Relaxed structures: Cd0.25Mg0.75S0.8125Se0.1875/AlAs on Ge(110)

Each layer is strained to the substrate's lattice, and an alloy is one quasirandom cell.

A superlattice of the two layers (Al32As32Cd8Mg24S26Se6), relaxed in r2SCAN:
128
Lattice="7.9903 0 0 0 11.3 0 0 0 32.6032" pbc="T T T"
Cd 3.998 11.275 0.949
Se 2.038 4.121 1.021
Cd 7.918 5.721 0.979
S 5.992 9.644 1.03
Cd 7.989 11.27 0.962
S 5.952 4.044 1.055
Mg 4.081 5.641 1.07
S 1.999 9.651 1.05
Mg 6.001 2.672 3.13
Mg 2.002 8.303 3.127
Mg 5.994 8.328 3.126
S 4.078 1.197 3.192
S 7.914 1.195 3.206
Cd 1.996 2.613 3.189
S 4.011 6.908 3.155
S 7.981 6.949 3.215
S 6.015 4.079 5.143
Mg 4.013 5.47 5.13
S 1.98 9.708 5.146
Mg 4.006 11.054 5.128
S 1.977 4.143 5.214
Mg 7.972 5.534 5.187
S 6.01 9.696 5.153
Mg 7.978 11.125 5.198
Se 4.011 1.242 7.181
S 7.968 1.26 7.187
Mg 1.939 2.683 7.155
Mg 6.043 2.757 7.214
Se 4.008 6.89 7.238
S 7.98 6.95 7.178
Mg 1.956 8.373 7.207
Mg 6.036 8.387 7.208
S 5.96 4.011 9.322
Se 2.037 4.056 9.282
Cd 7.931 5.618 9.34
S 1.972 9.595 9.322
S 6.02 9.582 9.328
Cd 7.987 11.182 9.329
Mg 4.076 5.54 9.387
Cd 4 11.109 9.376
Mg 6 2.69 11.379
S 4.008 6.898 11.418
Mg 2 8.303 11.39
Mg 5.996 8.322 11.411
S 4.076 1.203 11.491
S 7.914 1.208 11.488
Cd 1.996 2.639 11.474
S 7.984 6.939 11.507
S 6.016 4.086 13.385
Mg 4.009 5.462 13.398
S 1.976 9.717 13.389
S 6.017 9.699 13.423
Mg 4.005 11.057 13.438
S 1.975 4.145 13.507
Mg 7.974 5.53 13.493
Mg 7.982 11.131 13.492
Se 3.995 1.29 15.493
S 7.988 1.272 15.524
Mg 1.934 2.795 15.532
Mg 6.053 2.803 15.472
S -0.001 6.933 15.544
Se 3.997 6.944 15.494
Mg 6.054 8.445 15.514
Mg 1.937 8.451 15.486
As 6.008 4.35 17.525
As 1.982 10.005 17.529
As 6.006 10.01 17.541
Al -0.001 0.105 17.559
Al 3.994 0.056 17.608
As 1.982 4.359 17.553
Al 3.997 5.702 17.605
Al 7.988 5.753 17.565
As 0 1.57 19.524
As 3.994 1.574 19.531
Al 5.998 2.992 19.546
As 3.996 7.223 19.529
As 7.988 7.22 19.527
Al 1.991 8.642 19.547
Al 1.992 2.993 19.56
Al 5.997 8.643 19.553
Al -0.001 0.153 21.536
Al 3.995 0.16 21.541
Al 3.995 5.812 21.544
Al 7.989 5.804 21.536
As 1.999 4.392 21.57
As 5.99 4.389 21.564
As 1.999 10.038 21.565
As 5.99 10.039 21.568
As 7.989 1.564 23.548
As 7.989 7.216 23.546
As 3.994 1.566 23.552
Al 1.997 2.982 23.57
Al 5.992 2.983 23.573
As 3.995 7.216 23.558
Al 1.997 8.633 23.575
Al 5.992 8.633 23.573
Al 3.994 0.155 25.554
Al 7.989 0.156 25.556
As 1.995 4.392 25.576
As 5.993 4.389 25.59
Al 3.994 5.807 25.565
Al 7.989 5.809 25.552
As 1.996 10.038 25.591
As 5.992 10.038 25.586
As 3.993 1.568 27.554
As 7.989 1.561 27.564
Al 1.994 2.982 27.581
Al 5.992 2.981 27.604
As 3.993 7.215 27.573
As 7.989 7.215 27.558
Al 1.996 8.634 27.61
Al 5.991 8.629 27.598
Al 3.996 0.152 29.545
Al 7.984 0.151 29.566
As 1.999 4.399 29.59
As 5.987 4.394 29.628
Al 3.996 5.824 29.586
Al 7.986 5.806 29.557
As 1.998 10.039 29.641
As 5.987 10.039 29.618
As 4.003 1.555 31.528
As 7.977 1.565 31.548
Al 1.999 2.908 31.527
As 7.982 7.24 31.516
Al 5.985 2.948 31.614
As 4 7.164 31.613
Al 2.022 8.562 31.616
Al 5.965 8.573 31.589
